Relaxed structures: Fd-3m ZrW2(111) on I4/mcm CuAl2(110)

3 cells of ZrW2(111) on 4 of CuAl2(110), with [11-2] along [001]; the film is strained by +5.0% and +2.9% in the plane and −2.7% along its normal. The learned potential PET-MAD placed the film on the substrate, for up to three pairs of terminations. DFT then relaxed up to 6 Å on each side of the interface, with the rest of the substrate held and the rest of the film rigid, and the same atoms of each slab alone.

The interface (48 Al, 24 Cu, 36 W and 18 Zr atoms), relaxed in r2SCAN+rVV10:
126
Lattice="9.5824 0 0 4.7912 8.4711 0 0 0 38.4" pbc="T T F"
Al 4.788 2.121 7.255
Al 9.579 2.121 7.255
Al 7.183 6.357 7.255
Al 11.975 6.357 7.255
Cu 1.197 0.002 7.694
Cu 3.594 0 7.691
Cu 5.989 0.002 7.694
Cu 8.385 0 7.691
Cu 3.593 4.237 7.694
Cu 5.99 4.236 7.691
Cu 8.384 4.237 7.694
Cu 10.781 4.236 7.691
Al 2.395 2.119 8.403
Al 7.186 2.119 8.403
Al 4.791 6.355 8.403
Al 9.582 6.355 8.403
Al 4.79 0.754 9.796
Al 9.581 0.754 9.796
Al 4.79 3.489 9.795
Al 9.581 3.489 9.795
Al 7.186 4.99 9.796
Al 11.977 4.99 9.796
Al 7.185 7.725 9.795
Al 11.976 7.725 9.795
Al 2.396 2.118 11.13
Al 7.187 2.118 11.13
Al 4.792 6.354 11.13
Al 9.583 6.354 11.13
Cu 1.198 0 11.882
Cu 3.593 0 11.882
Cu 5.989 0 11.882
Cu 8.385 0 11.882
Cu 3.593 4.236 11.882
Cu 5.989 4.236 11.882
Cu 8.385 4.236 11.882
Cu 10.78 4.236 11.882
Al 4.791 2.118 12.652
Al 9.582 2.118 12.652
Al 7.187 6.353 12.652
Al 11.978 6.353 12.652
Al 2.428 3.398 13.902
Al 4.803 5.059 13.921
Al 2.403 0.711 14.005
Al 7.167 0.767 14.007
Al 7.213 3.467 13.991
Al 9.568 5.019 13.973
Al 9.564 7.735 14.012
Al 4.76 7.756 13.995
Al 7.314 6.402 15.323
Al 11.845 6.38 15.334
Al 4.949 2.089 15.403
Al 9.527 2.095 15.351
Cu 3.638 4.184 15.909
Cu 10.804 4.187 15.931
Cu 6.056 4.35 16.019
Cu 10.75 8.434 16.043
Cu 8.407 4.229 16.143
Cu 5.983 8.466 16.05
Cu 8.329 0.017 16.175
Cu 3.598 0.052 16.29
Al 4.725 6.325 16.787
Al 2.376 2.215 17.024
Al 12.095 5.014 17.886
Al 9.915 7.036 17.912
Al 9.745 0.987 18.032
Al 6.749 1.202 17.966
Al 4.831 3.528 17.957
Al 6.952 7.194 17.994
Al 9.762 3.819 18.154
Al 7.322 4.29 18.457
Al 3.663 1.056 19.078
Al 13.113 7.173 19.108
W 10.869 2.58 20.134
W 10.808 5.505 20.107
W 5.827 5.591 20.139
W 8.302 1.282 20.176
W 5.903 2.602 20.151
W 3.524 4.057 20.194
W 8.333 6.881 20.154
W 5.961 8.302 20.226
W 10.748 8.312 20.215
Zr 8.348 4.084 21.654
Zr 3.569 1.235 21.873
Zr 13.129 6.898 21.879
W 9.946 1.275 22.315
W 5.171 4.089 22.3
W 9.94 6.878 22.312
Zr 6.763 1.268 22.842
Zr 11.545 4.076 22.833
Zr 6.754 6.887 22.838
W 4.365 2.675 24.446
W 9.151 2.688 24.428
W 6.771 4.083 24.425
W 9.15 5.479 24.426
W 1.966 1.258 24.455
W 4.362 5.486 24.456
W 11.547 6.904 24.454
W 9.158 8.309 24.455
W 13.948 8.325 24.454
Zr 6.766 1.255 26.05
Zr 11.557 4.079 26.05
Zr 6.766 6.902 26.05
W 3.577 1.257 26.568
W 8.368 4.081 26.568
W 13.159 6.904 26.568
Zr 9.965 1.256 27.093
Zr 5.174 4.08 27.093
Zr 9.965 6.904 27.093
W 5.182 1.259 28.721
W 2.789 2.667 28.727
W 7.579 2.67 28.726
W 9.973 4.082 28.721
W 7.581 5.49 28.727
W 12.37 5.493 28.726
W 5.182 6.906 28.721
W 7.579 8.317 28.726
W 12.372 8.314 28.727
Zr 9.98 1.255 30.213
Zr 5.189 4.079 30.213
Zr 9.98 6.902 30.213
W 6.801 1.261 30.688
W 11.593 4.085 30.688
W 6.801 6.909 30.688
Zr 3.593 1.262 31.156
Zr 8.384 4.086 31.156
Zr 13.176 6.91 31.156

The strained slab of Fd-3m ZrW2(111) alone (36 W and 18 Zr atoms), relaxed in r2SCAN+rVV10:
54
Lattice="9.5824 0 0 4.7912 8.4711 0 0 0 24" pbc="T T F"
W 8.283 1.295 6.564
W 5.984 2.646 6.598
W 10.768 2.752 6.606
W 3.492 4.118 6.564
W 10.776 5.47 6.598
W 5.976 5.576 6.606
W 8.283 6.942 6.564
W 5.984 8.294 6.598
W 10.768 8.399 6.606
Zr 3.563 1.284 7.972
Zr 8.354 4.107 7.972
Zr 13.145 6.931 7.972
W 9.948 1.282 8.58
W 5.156 4.106 8.58
W 9.948 6.93 8.58
Zr 6.76 1.288 9.133
Zr 11.551 4.112 9.133
Zr 6.76 6.935 9.133
W 1.976 1.283 10.725
W 4.366 2.691 10.722
W 9.159 2.696 10.724
W 6.767 4.106 10.725
W 4.368 5.52 10.724
W 9.157 5.515 10.722
W 11.559 6.93 10.725
W 9.159 8.344 10.724
W 13.948 8.339 10.722
Zr 6.772 1.277 12.337
Zr 11.564 4.1 12.337
Zr 6.772 6.924 12.337
W 3.583 1.279 12.855
W 8.374 4.103 12.855
W 13.165 6.926 12.855
Zr 9.972 1.278 13.38
Zr 5.18 4.102 13.38
Zr 9.972 6.926 13.38
W 5.188 1.28 15.008
W 2.796 2.689 15.014
W 7.585 2.692 15.013
W 9.979 4.104 15.008
W 7.587 5.512 15.014
W 12.377 5.515 15.013
W 5.188 6.928 15.008
W 7.585 8.339 15.013
W 12.378 8.336 15.014
Zr 9.986 1.277 16.5
Zr 5.195 4.101 16.5
Zr 9.986 6.924 16.5
W 6.808 1.283 16.975
W 11.599 4.107 16.975
W 6.808 6.931 16.975
Zr 3.599 1.284 17.443
Zr 8.39 4.108 17.443
Zr 13.182 6.932 17.443

The interface (48 Al, 24 Cu, 36 W and 18 Zr atoms), relaxed in r2SCAN+rVV10:
126
Lattice="9.5824 0 0 4.7912 8.4711 0 0 0 38.4" pbc="T T F"
Al 4.786 3.498 7.349
Al 9.577 3.498 7.349
Al 7.182 7.733 7.349
Al 11.973 7.733 7.349
Al 4.783 0.748 7.351
Al 9.574 0.748 7.351
Al 7.179 4.984 7.351
Al 11.97 4.984 7.351
Al 2.391 2.121 8.6
Al 7.183 2.121 8.6
Al 4.787 6.357 8.6
Al 9.578 6.357 8.6
Cu 1.195 0.005 9.485
Cu 3.589 0.005 9.488
Cu 5.986 0.005 9.485
Cu 8.381 0.005 9.488
Cu 3.59 4.241 9.485
Cu 5.985 4.24 9.488
Cu 8.381 4.241 9.485
Cu 10.776 4.24 9.488
Al 4.786 2.123 10.188
Al 9.577 2.123 10.188
Al 7.181 6.359 10.188
Al 11.973 6.359 10.188
Al 2.392 0.781 11.584
Al 7.184 0.781 11.584
Al 2.393 3.469 11.581
Al 7.185 3.469 11.581
Al 4.788 5.017 11.584
Al 9.579 5.017 11.584
Al 4.789 7.705 11.581
Al 9.58 7.705 11.581
Al 4.791 2.118 12.908
Al 9.582 2.118 12.908
Al 7.187 6.353 12.908
Al 11.978 6.353 12.908
Cu 1.208 0.019 13.662
Cu 5.975 0 13.687
Cu 8.382 0.023 13.667
Cu 3.597 4.21 13.656
Cu 6.001 4.219 13.67
Cu 8.392 4.243 13.687
Cu 10.775 4.245 13.695
Cu 8.384 8.465 13.693
Al 4.787 6.355 14.169
Al 2.399 2.117 14.404
Al 7.186 2.121 14.389
Al 9.574 6.357 14.463
Al 12.005 4.931 15.749
Al 11.969 7.768 15.748
Al 4.792 0.714 15.839
Al 9.602 0.783 15.774
Al 4.813 3.438 15.779
Al 9.589 3.527 15.835
Al 7.204 4.965 15.809
Al 7.197 7.745 15.813
Al 4.9 6.334 16.695
Al 2.421 2.102 17.05
Al 7.193 2.133 17.054
Al 9.294 6.365 17.165
Cu 1.202 0.001 17.925
Cu 8.395 0.035 17.886
Cu 3.613 4.199 17.883
Cu 6.004 4.24 17.932
Cu 8.373 4.254 18.015
Cu 10.78 4.254 17.977
Al 11.917 6.352 18.035
Cu 10.773 8.448 17.991
Cu 8.366 8.465 18.005
Al 9.61 2.252 18.435
Al 4.815 1.986 18.452
Al 4.835 6.361 19.241
W 7.243 2.053 19.843
W 2.439 2.166 19.845
W 9.592 6.346 19.883
W 12.041 4.88 20.241
W 7.247 5.051 20.163
W 7.249 7.673 20.159
W 12.037 7.815 20.246
W 9.607 0.523 20.295
W 4.819 3.729 20.301
Zr 4.852 0.742 21.538
Zr 9.645 3.486 21.535
Zr 4.865 6.35 21.911
W 1.722 0.715 22.205
W 6.516 3.513 22.196
W 11.216 6.349 22.232
Zr 8.105 6.347 22.742
Zr 8.047 0.727 22.767
Zr 3.254 3.497 22.772
W 3.309 0.709 24.329
W 5.686 2.114 24.33
W 10.479 2.118 24.333
W 8.098 3.519 24.332
W 10.468 4.925 24.335
W 10.465 7.772 24.335
W 5.709 4.92 24.379
W 12.857 6.351 24.384
W 5.707 7.776 24.381
Zr 8.095 0.698 25.955
Zr 3.304 3.522 25.955
Zr 8.095 6.346 25.955
W 4.906 0.7 26.473
W 9.697 3.524 26.473
W 4.906 6.348 26.473
Zr 1.712 0.7 26.998
Zr 6.503 3.523 26.998
Zr 11.294 6.347 26.998
W 6.511 0.702 28.626
W 4.119 2.11 28.631
W 8.908 2.113 28.631
W 11.302 3.526 28.626
W 4.117 4.937 28.631
W 8.91 4.934 28.631
W 6.511 6.349 28.626
W 8.908 7.761 28.631
W 13.701 7.757 28.631
Zr 1.727 0.698 30.118
Zr 6.518 3.522 30.118
Zr 11.309 6.346 30.118
W 8.131 0.705 30.593
W 3.339 3.528 30.593
W 8.131 6.352 30.593
Zr 4.922 0.706 31.061
Zr 9.713 3.529 31.061
Zr 4.922 6.353 31.061

The interface (48 Al, 24 Cu, 36 W and 18 Zr atoms), relaxed in r2SCAN+rVV10:
126
Lattice="9.5824 0 0 4.7912 8.4711 0 0 0 38.4" pbc="T T F"
Al 4.788 2.121 7.415
Al 9.579 2.121 7.415
Al 7.183 6.357 7.415
Al 11.975 6.357 7.415
Cu 3.594 0 7.85
Cu 8.385 0 7.85
Cu 5.99 4.236 7.85
Cu 10.781 4.236 7.85
Cu 1.197 0.002 7.853
Cu 5.989 0.002 7.853
Cu 3.593 4.237 7.853
Cu 8.384 4.237 7.853
Al 2.395 2.119 8.563
Al 7.186 2.119 8.563
Al 4.791 6.355 8.563
Al 9.582 6.355 8.563
Al 4.79 0.754 9.956
Al 9.581 0.754 9.956
Al 4.79 3.489 9.954
Al 9.581 3.489 9.954
Al 7.186 4.99 9.956
Al 11.977 4.99 9.956
Al 7.185 7.725 9.954
Al 11.976 7.725 9.954
Al 2.396 2.118 11.289
Al 7.187 2.118 11.289
Al 4.792 6.354 11.289
Al 9.583 6.354 11.289
Cu 1.198 0 12.041
Cu 3.593 0 12.041
Cu 5.989 0 12.041
Cu 8.385 0 12.041
Cu 3.593 4.236 12.041
Cu 5.989 4.236 12.041
Cu 8.385 4.236 12.041
Cu 10.78 4.236 12.041
Al 4.791 2.118 12.811
Al 9.582 2.118 12.811
Al 7.187 6.353 12.811
Al 11.978 6.353 12.811
Al 7.153 0.645 14.071
Al 7.216 3.437 14.075
Al 4.782 4.799 14.141
Al 4.78 7.671 14.103
Al 9.511 7.663 14.125
Al 2.355 0.75 14.158
Al 2.371 3.459 14.191
Al 9.594 5 14.167
Al 4.645 2.01 15.44
Al 7.16 6.289 15.493
Al 11.868 6.302 15.516
Al 9.858 2.08 15.642
Cu 4.748 6.192 16.066
Cu 8.36 4.204 16.207
Cu 10.68 8.418 16.168
Al 7.286 1.967 16.275
Cu 5.908 8.371 16.269
Cu 8.28 8.447 16.304
Cu 5.955 4.04 16.424
Cu 10.785 4.216 16.375
Cu 13.135 8.314 16.402
Al 3.596 4.107 16.755
Al 9.467 6.363 17.019
Al 4.457 1.151 18.309
Al 1.998 2.516 18.331
Al 6.91 5.395 18.376
Al 4.429 6.86 18.377
Al 9.229 3.964 18.512
Al 11.571 5.392 18.539
Al 6.953 8.198 18.463
Al 11.637 8.193 18.454
Al 6.78 2.744 18.627
Zr 9.231 1.102 19.934
Zr 4.416 3.956 19.882
Zr 9.23 6.759 19.991
W 5.991 1.13 20.483
W 10.836 3.89 20.542
W 6.043 6.759 20.46
Zr 2.853 1.115 20.983
Zr 7.651 3.966 21.049
Zr 12.438 6.77 20.988
W 7.641 1.097 22.557
W 5.24 2.527 22.565
W 10.032 2.479 22.578
W 2.866 3.922 22.574
W 5.246 5.332 22.553
W 10.044 5.335 22.588
W 7.645 6.748 22.571
W 5.244 8.159 22.554
W 10.037 8.155 22.567
Zr 2.855 1.088 24.166
Zr 7.644 3.914 24.175
Zr 12.442 6.739 24.161
W 9.242 1.084 24.707
W 4.457 3.915 24.706
W 9.245 6.739 24.71
Zr 6.051 1.089 25.215
Zr 10.842 3.913 25.215
Zr 6.051 6.737 25.215
W 1.272 1.09 26.842
W 3.663 2.496 26.839
W 8.457 2.5 26.841
W 6.064 3.914 26.842
W 3.666 5.324 26.841
W 8.454 5.32 26.839
W 10.855 6.737 26.842
W 8.457 8.147 26.841
W 13.246 8.143 26.839
Zr 6.068 1.087 28.459
Zr 10.859 3.91 28.459
Zr 6.068 6.734 28.459
W 2.881 1.089 28.975
W 7.672 3.912 28.975
W 12.463 6.736 28.975
Zr 9.268 1.089 29.592
Zr 4.476 3.912 29.592
Zr 9.268 6.736 29.592
W 4.524 1.085 31.004
W 2.061 2.539 30.988
W 6.857 2.458 30.987
W 9.315 3.909 31.004
W 11.649 5.281 30.987
W 6.852 5.363 30.988
W 4.524 6.733 31.004
W 6.857 8.105 30.987
W 11.643 8.187 30.988

The strained slab of Fd-3m ZrW2(111) alone (36 W and 18 Zr atoms), relaxed in r2SCAN+rVV10:
54
Lattice="9.5824 0 0 4.7912 8.4711 0 0 0 24" pbc="T T F"
Zr 9.226 0.753 6.581
Zr 4.434 3.577 6.581
Zr 9.226 6.401 6.581
W 6.011 0.793 7.061
W 10.802 3.616 7.061
W 6.011 6.44 7.061
Zr 2.831 0.78 7.529
Zr 7.622 3.603 7.529
Zr 12.413 6.427 7.529
W 7.632 0.777 9.026
W 5.229 2.197 9.024
W 10.019 2.182 9.016
W 2.841 3.601 9.026
W 5.228 5.005 9.016
W 10.02 5.021 9.024
W 7.633 6.424 9.026
W 5.229 7.844 9.024
W 10.019 7.829 9.016
Zr 2.836 0.781 10.628
Zr 7.627 3.605 10.628
Zr 12.418 6.428 10.628
W 9.227 0.783 11.147
W 4.435 3.606 11.147
W 9.227 6.43 11.147
Zr 6.034 0.778 11.655
Zr 10.825 3.602 11.655
Zr 6.034 6.425 11.655
W 1.255 0.779 13.282
W 3.646 2.184 13.279
W 8.44 2.188 13.281
W 6.046 3.602 13.282
W 3.649 5.012 13.281
W 8.437 5.008 13.279
W 10.838 6.426 13.282
W 8.44 7.836 13.281
W 13.229 7.832 13.279
Zr 6.051 0.775 14.899
Zr 10.842 3.599 14.899
Zr 6.051 6.423 14.899
W 2.864 0.777 15.415
W 7.655 3.601 15.415
W 12.446 6.424 15.415
Zr 9.251 0.777 16.032
Zr 4.459 3.601 16.032
Zr 9.251 6.425 16.032
W 4.507 0.774 17.444
W 6.84 2.146 17.427
W 2.044 2.228 17.428
W 9.298 3.597 17.444
W 11.632 4.97 17.427
W 6.835 5.051 17.428
W 4.507 6.421 17.444
W 6.84 7.794 17.427
W 11.626 7.875 17.428
